Relaxed structures from a DFT study of gaseous SiH2(OMe2); name: (dimethyl ether)dihydridosilicon

They can include metastable forms and fragments. An ion may have rearranged or come apart. Learned potentials proposed many of the starting structures.

The neutral form of SiH2(OMe2) (2 C, 8 H, 1 O and 1 Si atoms, singlet), relaxed in ωB97X-D3(BJ):
12
pbc="F F F"
Si 0.029 -1.496 1.382
H 1.502 -1.175 1.128
H -0.03 -2.531 0.271
C 0.23 -0.104 -1.205
O -0.47 -0.108 0.047
C -0.588 1.203 0.616
H 0.215 -1.125 -1.575
H -0.286 0.567 -1.896
H 1.262 0.221 -1.046
H 0.406 1.603 0.836
H -1.111 1.849 -0.092
H -1.159 1.096 1.535

The cation of SiH2(OMe2) (2 C, 8 H, 1 O and 1 Si atoms, charge +1, doublet), relaxed in ωB97X-D3(BJ):
12
pbc="F F F"
Si -0.307 -1.851 0.155
H 0.296 -2.158 1.469
H 0.397 -2.383 -1.031
C 0.006 0.572 -1.291
O 0.048 -0.109 0.012
C -0.095 0.794 1.164
H 0.169 -0.187 -2.053
H -0.969 1.045 -1.401
H 0.814 1.302 -1.296
H 0.715 1.518 1.104
H -1.072 1.272 1.107
H -0.002 0.184 2.06

The anion of SiH2(OMe2) (2 C, 8 H, 1 O and 1 Si atoms, charge -1, doublet), relaxed in ωB97X-D3(BJ):
12
pbc="F F F"
Si 0.547 -2.684 0.6
H 1.586 -1.589 0.262
H 1.628 -3.769 0.785
C -0.536 0.658 -1.32
O -0.964 1.537 -0.296
C -0.366 1.199 0.942
H -1.073 0.934 -2.23
H 0.546 0.75 -1.492
H -0.743 -0.388 -1.064
H -0.572 0.158 1.217
H 0.725 1.322 0.9
H -0.779 1.874 1.696

The neutral form of SiH(OMe2) (2 C, 7 H, 1 O and 1 Si atoms, doublet), relaxed in ωB97X-D3(BJ):
11
pbc="F F F"
Si -0.496 -1.832 -1.141
H 0.255 -1.229 -2.325
C -0.926 0.029 1.033
O -0.329 -0.021 -0.27
C 0.952 0.62 -0.317
H -1.049 1.074 1.325
H -0.296 -0.501 1.753
H -1.894 -0.462 0.955
H 1.665 0.07 0.304
H 0.847 1.648 0.039
H 1.271 0.605 -1.355

The cation of SiH(OMe2) (2 C, 7 H, 1 O and 1 Si atoms, charge +1, singlet), relaxed in ωB97X-D3(BJ):
11
pbc="F F F"
Si -0.87 -1.42 -1.375
H 0.268 -1.128 -2.319
C -0.905 -0.038 1.087
O -0.197 -0.252 -0.191
C 1.024 0.571 -0.306
H -1.189 1.011 1.135
H -0.224 -0.312 1.891
H -1.78 -0.683 1.076
H 1.684 0.294 0.514
H 0.721 1.615 -0.242
H 1.467 0.343 -1.27

The anion of SiH(OMe2) (2 C, 7 H, 1 O and 1 Si atoms, charge -1, triplet), relaxed in ωB97X-D3(BJ):
11
pbc="F F F"
Si 0.672 -2.094 -2.443
H -0.002 -0.694 -2.492
C -1.113 -0.187 0.737
O -0.039 0.471 1.382
C 0.971 0.82 0.454
H -0.767 -1.065 0.177
H -1.618 0.485 0.028
H -1.82 -0.491 1.513
H 0.6 1.557 -0.272
H 1.32 -0.056 -0.107
H 1.797 1.256 1.022
